Relaxed structures: amorphous Ta65Si21Hf14 oxide

A learned potential made each cell by melting and quenching, and DFT then relaxed it at 0 K.

A cell of the glass, with its volume free (Hf4O70Si6Ta20), relaxed in r2SCAN+rVV10:
100
Lattice="11.3538 0 0 0 11.3538 0 0 0 11.3538" pbc="T T T"
O 7.836 5.192 0.277
Ta 3.176 4.987 0.542
O 5.572 10.451 0.485
O 10.419 3.267 0.618
Ta 5.592 8.594 0.607
Ta 9.641 4.97 0.845
O 8.152 10.517 0.872
O 10.969 10.698 0.944
O 2.963 10.697 1.132
Ta 6.567 0.719 1.304
O 2.681 3.294 1.285
O 1.287 8.183 1.256
O 4.879 1.464 1.423
Ta 2.859 1.465 1.627
O 10.73 6.36 1.585
O 4.196 8.259 1.855
O 7.8 2.017 2.021
O 6.905 8.4 1.969
O 1.032 1.194 2.055
O 3.494 5.733 2.191
Ta 2.638 9.143 2.444
O 8.935 4.578 2.613
O 9.682 8.416 2.779
Ta 8.237 9.533 2.787
Ta 11.231 11.237 2.873
O 6.668 11.046 2.986
O 9.374 11.145 3.015
Hf 0.131 7.483 3.124
O 0.766 9.625 3.233
O 3.292 1.452 3.461
Ta 8.276 3.06 3.514
O 0.9 5.44 3.494
O 2.307 7.656 3.663
O 3.275 10.281 3.878
Ta 2.607 5.723 3.995
O 6.668 3.68 4.148
O 9.92 2.884 4.448
O 3.723 4.252 4.391
Si 3.559 0.361 4.616
O 11.301 0.604 4.609
O 7.774 9.527 4.642
O 8.008 1.376 4.876
O 11.025 7.487 4.994
O 5.106 0.416 5.097
Ta 6.91 11.234 5.053
Hf 5.378 4.389 5.484
O 5.728 6.277 5.623
O 2.704 0.803 5.889
Ta 10.175 1.605 5.87
O 2.446 6.089 5.907
O 8.849 6.505 6.139
Si 10.251 7.229 6.367
O 0.473 2.265 6.606
O 9.498 11.326 6.651
O 7.001 4.326 6.859
O 7.015 10.771 6.858
Si 1.639 1.204 7.02
O 9.171 2.752 7.098
Hf 7.109 6.511 7.063
O 1.843 8.529 7.114
O 4.345 3.825 7.191
O 10.197 8.69 7.158
O 11.244 6.255 7.271
O 0.83 11.237 7.4
Ta 1.696 6.736 7.485
O 7.602 8.361 7.703
Ta 8.603 9.949 7.731
O 2.457 1.797 8.301
Ta 7.89 3.389 8.29
Hf 0.603 9.572 8.331
O 6.96 1.722 8.353
O 5.526 6.214 8.522
O 2.861 5.855 8.673
Ta 4.367 4.668 8.794
O 8.005 5.539 8.832
O 10.118 10.132 9.124
O 5.023 0.021 9.394
Si 6.59 0.544 9.421
O 0.851 7.722 9.402
O 7.734 10.7 9.372
O 6.116 3.927 9.524
O 2.072 10.287 9.591
O 9.256 3.308 9.684
Si 2.179 2.316 9.796
O 0.601 2.617 9.984
O 3.135 3.642 10.044
Ta 6.717 5.751 10.22
Si 10.408 2.511 10.506
Ta 3.618 10.608 10.515
O 9.921 0.991 10.593
O 10.389 5.807 10.598
O 4.097 8.811 10.611
O 6.619 7.588 10.701
O 2.764 1.234 10.883
O 6.878 1.241 10.86
O 4.776 5.516 10.973
Ta 9.656 10.484 11.039
Ta 0.181 7.247 11.119
O 10.165 8.564 11.132
O 1.693 5.855 11.33

A cell of the glass, with its volume free (Hf5O72Si6Ta20), relaxed in r2SCAN+rVV10:
103
Lattice="11.138 0 0 0 11.138 0 0 0 11.138" pbc="T T T"
O 10.916 1.843 0.179
Si 4.24 1.651 0.313
Si 7.209 2.334 0.31
O 5.156 9.622 0.316
O 10.372 9.767 0.259
O 2.448 5.221 0.598
Si 6.682 9.377 0.68
O 5.788 1.65 0.846
O 11.003 4.401 0.782
O 0.098 7.376 0.895
O 2.195 9.86 0.852
O 5.271 5.552 0.955
O 8.222 2.905 1.432
Ta 7.164 6.098 1.445
O 6.801 7.917 1.42
O 3.159 1.552 1.463
O 9.597 0.616 1.929
Hf 10.211 2.88 1.857
O 7.086 10.456 1.912
O 3.041 7.626 2.204
O 8.899 6.337 2.354
Hf 2.942 5.664 2.632
Ta 2.489 9.397 2.636
Hf 10.741 7.435 2.779
O 9.434 8.939 2.792
O 0.604 2.174 2.953
O 2.966 3.73 3.039
O 6.949 4.978 3.087
O 4.483 9.741 3.054
Ta 2.402 1.902 3.215
Ta 8.831 10.604 3.187
O 0.903 8.783 3.433
O 9.747 3.96 3.528
Ta 5.777 10.93 3.481
O 2.325 11.117 3.475
O 4.773 1.41 3.621
O 1.187 6.033 3.632
O 4.505 6.052 3.789
O 7.501 0.972 3.957
Ta 8.686 5.319 4.127
O 7.25 9.64 4.323
O 7.214 6.987 4.635
O 10.086 6.59 4.661
Ta 5.827 5.321 4.865
O 9.648 11.061 4.85
O 5.119 3.604 4.978
O 2.765 2.022 5.178
Si 7.095 8.394 5.4
O 5.361 11.048 5.4
Ta 0.706 5.965 5.524
Ta 4.571 1.884 5.562
O 7.643 4.709 5.554
Ta 8.385 1.101 5.703
O 9.143 2.706 5.853
O 5.561 8.505 5.92
O 3.054 9.267 6.038
O 2.367 5.227 6.087
O 10.856 4.613 6.322
O 6.531 1.952 6.412
O 0.763 7.538 6.534
O 5.186 5.812 6.579
O 8.074 8.613 6.683
Ta 4.727 9.9 6.912
O 4.101 0.687 7.197
O 0.942 10.474 7.331
O 10.803 1.815 7.368
O 3.93 3.265 7.435
Ta 1.907 8.821 7.444
O 8.087 0.492 7.543
Ta 9.87 3.584 7.606
Ta 3.614 5.395 7.556
O 3.014 7.125 7.801
Si 7.039 1.713 7.977
Si 0.536 0.708 8.129
O 6.127 9.766 8.189
O 8.015 2.987 8.329
O 9.038 5.165 8.258
O 3.511 9.607 8.454
Ta 7.723 8.689 8.618
O 1.917 1.406 8.675
Ta 3.77 1.887 8.742
O 7.011 7.064 8.834
O 5.768 1.6 8.911
O 11.117 3.711 9.11
O 5.117 5.231 9.088
O 9.601 8.415 9.094
Hf 7.3 4.988 9.231
O 10.652 0.166 9.279
O 2.586 4.929 9.268
O 1.434 8.844 9.512
O 0.185 6.387 9.721
O 3.867 0.47 10.334
O 3.94 2.932 10.439
Ta 0.835 4.825 10.367
Ta 10.99 8.278 10.37
O 6.791 3.562 10.513
O 3.811 7.429 10.474
O 7.623 9.437 10.509
Hf 3.463 9.492 10.498
O 8.088 1.145 10.671
Ta 4.033 5.635 10.65
Ta 9.844 0.422 10.961
O 7.964 5.8 10.965

A cell of the glass, with its volume free (Hf4O72Si7Ta20), relaxed in r2SCAN+rVV10:
103
Lattice="11.3696 0 0 0 11.3696 0 0 0 11.3696" pbc="T T T"
Ta 7.954 3.745 0.02
O 3.879 10.841 0.044
O 9.49 10.826 0.332
Ta 7.096 7.214 0.362
Ta 1.797 10.712 0.675
O 7.702 5.523 0.841
O 3.872 4.5 0.912
Ta 2.002 4.904 0.918
O 1.46 6.649 1.217
Ta 4.451 9.112 1.441
O 8.153 8.267 1.519
O 7.461 2.911 1.663
O 5.504 7.436 1.741
Si 10.087 11.12 1.823
O 0.353 11.195 1.775
O 2.714 9.696 2.01
O 5.615 10.523 2.015
O 9.554 1.189 2.308
O 1.79 4.188 2.689
O 9.733 9.892 2.839
Si 8.674 8.678 2.995
Ta 8.219 2.196 3.282
O 8.822 4.238 3.375
O 3.678 5.855 3.398
O 4.56 8.853 3.498
O 7.445 0.431 3.646
O 9.335 7.303 3.645
O 6.689 6.015 3.678
Ta 5.086 7.02 3.763
O 7.372 9.081 3.85
Si 2.87 4.495 3.861
Ta 6.043 10.571 3.901
O 3.895 3.231 3.966
Ta 8.467 5.755 4.32
O 5.013 0.721 4.451
O 6.765 2.739 4.55
O 9.539 2.187 4.691
O 1.004 0.732 4.94
Ta 5.067 2.513 5.25
O 2.178 4.781 5.261
O 4.891 7.097 5.619
Ta 10.963 1.686 5.734
O 5.729 9.72 5.723
O 5.124 4.475 5.955
O 9.318 5.074 5.957
O 7.488 6.617 6.033
O 0.062 3.51 6.149
O 2.564 9.498 6.141
O 3.565 1.53 6.334
Hf 2.162 0.125 6.481
O 9.984 0.236 6.504
O 11.038 8.736 6.495
O 1.355 6.642 6.875
O 6.593 0.282 7.007
Ta 1.275 4.683 6.973
Ta 5.662 5.927 6.98
O 8.299 9.387 6.984
Si 8.46 5.808 7.132
Ta 1.466 8.491 7.229
O 0.769 1.433 7.358
O 5.591 2.584 7.384
Ta 6.462 9.708 7.411
Ta 10.011 9.958 7.504
O 2.668 3.635 7.65
O 7.213 5.083 7.886
O 6.04 7.838 7.966
O 0.855 10.34 7.977
Si 6.554 1.437 8.106
O 9.46 6.571 8.11
Ta 3.777 2.181 8.313
O 4.438 5.901 8.468
O 2.668 0.666 8.555
O 0.292 4.71 8.652
O 7.915 1.744 8.848
O 4.872 9.857 8.786
O 2.474 8.112 8.852
O 10.165 0.018 9.117
O 10.008 8.922 9.098
Ta 0.585 0.773 9.177
O 5.318 1.055 9.191
O 7.302 10.518 9.288
Hf 4.54 7.879 9.442
Si 9.721 7.384 9.494
O 11.161 2.409 9.558
O 3.676 3.048 9.924
Si 11.029 3.993 9.968
O 11.088 6.924 10.212
Ta 8.538 0.456 10.345
O 8.328 7.383 10.314
O 9.512 4.435 10.352
Ta 5.56 10.847 10.445
O 6.375 3.78 10.471
Hf 4.539 4.775 10.453
O 2.635 5.739 10.455
O 5.613 6.535 10.605
Hf 1.566 7.472 10.743
O 1.498 0.81 10.831
O 1.02 9.443 11.024
O 8.968 2.074 11.132
O 5.884 9.022 11.115
O 6.854 0.476 11.35
O 0.613 4.091 11.301
O 3.511 8.205 11.262

A cell of the glass, with its volume free (Hf4O70Si6Ta20), relaxed in r2SCAN+rVV10:
100
Lattice="11.0602 0 0 0 11.0602 0 0 0 11.0602" pbc="T T T"
O 0.119 1.756 0.342
O 0.125 4.756 0.464
O 9.453 6.893 0.604
O 3.065 0.807 0.68
O 6.806 2.433 0.75
O 4.412 3.276 0.749
Ta 4.986 1.39 0.78
O 2.335 8.164 0.935
O 7.151 8.816 0.85
O 6.393 5.138 0.952
O 9.419 9.878 1.018
O 6.329 10.901 1.095
O 3.554 5.516 1.324
Ta 1.407 1.006 1.513
O 8.745 3.959 1.537
O 1.08 10.269 1.889
O 2.026 2.725 2.148
Hf 10.226 5.74 2.11
Ta 5.114 4.815 2.214
Ta 7.901 10.018 2.23
O 8.249 0.866 2.584
Ta 7.779 2.691 2.594
O 4.862 1.08 2.662
Ta 2.052 8.804 2.801
O 10.985 7.67 2.898
O 3.696 9.691 2.984
O 6.076 3.403 3.122
O 0.777 5.01 3.113
O 8.447 8.367 3.094
O 2.62 7.076 3.366
O 5.348 6.077 3.567
O 0.89 1.138 3.677
O 9.093 5.554 3.696
O 6.551 9.938 3.7
O 3.097 4.51 3.945
Si 1.968 5.743 3.931
Si 9.858 8.357 3.899
Ta 2.03 2.865 4.04
Ta 4.975 10.774 3.999
O 10.004 10.026 4.09
O 8.528 3.102 4.274
O 1.493 9.473 4.494
O 3.35 1.79 4.733
Ta 0.309 10.883 5.095
Si 5.537 6.275 5.177
Ta 8.462 4.728 5.317
O 5.588 0.933 5.39
O 7.105 6.039 5.439
O 1.444 6.105 5.423
O 9.889 7.767 5.38
O 1.035 3.417 5.567
O 4.94 7.699 5.571
O 4.083 10.167 5.716
O 4.816 5.05 6.036
O 10.475 1.16 6.123
O 1.903 0.518 6.313
O 9.996 4.93 6.315
Ta 3.992 1.023 6.496
O 7.546 3.653 6.746
O 0.354 9.701 6.921
Ta 0.686 5.369 6.981
Hf 0.78 2.121 7.182
Hf 4.667 8.737 7.23
O 8.59 9.794 7.163
O 2.91 2.598 7.272
Hf 9.799 8.218 7.329
O 5.264 2.443 7.37
Ta 4.075 4.154 7.501
O 7.562 1.093 7.551
O 2.513 5.103 7.64
Si 6.902 2.541 7.695
O 8.325 6.927 7.689
O 0.254 6.853 7.886
O 3.575 10.988 8.047
O 5.606 7.107 8.08
O 2.882 8.495 8.098
O 6.086 9.939 8.119
Ta 1.718 10.322 8.139
Si 7.6 10.629 8.06
O 0.285 3.757 8.355
O 0.896 0.868 8.742
Si 7.08 6.852 8.693
O 6.846 2.927 9.273
O 4.616 4.497 9.282
O 10.016 8.665 9.372
O 7.295 5.506 9.601
O 7.293 8.101 9.748
O 7.863 10.588 9.705
O 1.533 9.593 9.894
O 2.628 6.294 10.018
O 9.261 3.485 10.079
O 5.202 0.493 10.178
Ta 2.79 8.183 10.212
O 2.075 3.389 10.258
O 4.569 8.799 10.335
Ta 0.08 3.382 10.357
Ta 6.19 9.876 10.448
Ta 7.536 3.973 10.685
Ta 3.336 4.642 10.701
Ta 8.969 8.474 10.852

A cell of the glass, with its volume free (Hf5O72Si6Ta20), relaxed in r2SCAN+rVV10:
103
Lattice="11.3194 0 0 0 11.3194 0 0 0 11.3194" pbc="T T T"
O 7.565 9.79 0.027
Ta 8.772 5.492 0.155
O 4.946 5.452 0.352
Si 10.32 11.098 0.695
O 0.703 2.866 0.769
O 8.727 7.319 0.769
O 7.488 1.299 1.394
O 3.093 4.007 1.462
O 2.189 8.497 1.476
Ta 7.946 8.848 1.686
O 9.611 10.019 1.713
Si 4.364 5.005 1.783
O 11.049 0.661 1.862
O 1.083 5.694 2.015
O 8.726 5.022 2.094
O 6.291 7.815 2.123
Ta 1.291 3.843 2.184
O 3.827 6.379 2.609
Ta 1.82 7.346 2.723
O 6.972 10.271 2.692
O 5.357 4.278 2.823
Ta 7.309 0.72 3.121
O 4.413 9.765 3.206
O 10.89 3.743 3.315
Ta 4.946 7.988 3.415
O 8.711 8.358 3.444
O 0.166 7.881 3.509
O 1.323 10.52 3.533
O 7.942 2.787 3.624
Ta 10.788 11.262 3.613
O 2 3.028 3.786
Ta 9.03 4.364 3.807
O 5.77 1.436 3.893
O 8.949 0.286 4
O 2.945 8.053 4.201
Hf 6.053 3.336 4.426
Ta 2.887 10.101 4.394
O 11.315 1.368 4.579
O 9.654 6.029 4.618
Ta 9.987 7.839 4.692
O 3.669 0.37 4.939
O 7.418 4.881 4.929
O 5.813 8.068 5.029
Ta 0.607 3.192 5.071
O 10.702 9.862 5.137
O 1.014 5.083 5.297
O 9.971 3.58 5.625
O 5.072 4.359 5.964
O 8.741 8.623 6.241
O 6.151 10.957 6.242
O 7.016 2.49 6.295
O 2.83 9.886 6.334
O 11.165 7.544 6.351
O 3.861 2.08 6.652
O 1.067 2.379 6.716
O 2.52 7.259 6.694
Ta 4.21 0.148 6.831
Hf 6.744 8.877 6.832
Hf 6.788 5.166 6.902
Ta 0.968 6.114 6.917
O 8.788 11.199 6.89
Ta 10.125 9.954 6.979
Ta 7.248 0.999 7.332
Si 9.825 3.838 7.27
O 0.04 0.027 7.514
O 2.492 4.762 7.492
O 6.595 7.011 7.507
Ta 3.979 3.729 7.562
O 4.842 9.311 7.601
O 8.44 4.491 7.685
O 11.03 4.83 7.669
Si 0.216 1.603 7.896
O 10.087 2.356 7.882
Ta 3.248 8.403 7.963
O 5.533 0.996 8.188
O 3.284 0.197 8.493
O 5.486 4.676 8.453
O 7.224 9.738 8.641
O 10.387 9.034 8.678
O 0.784 6.846 8.843
O 7.914 1.535 8.994
O 3.872 7.041 9.018
O 2.039 9.272 9.177
O 0.893 1.871 9.314
O 3.691 2.842 9.272
Hf 5.505 6.208 9.949
Ta 4.454 0.913 9.975
Ta 0.427 8.824 9.959
Si 6.529 9.528 10.112
O 7.452 5.737 10.245
Si 0.555 5.976 10.231
O 5.982 8.042 10.324
O 5.27 10.561 10.341
O 1.668 4.86 10.401
Hf 2.023 2.849 10.537
O 10.377 5.383 10.506
O 5.95 1.909 10.685
Ta 7.862 1.84 10.898
O 9.428 0.677 11.04
O 0.056 10.255 11.089
O 3.122 1.286 11.226
O 8.479 3.519 11.231
O 0.467 7.358 11.155
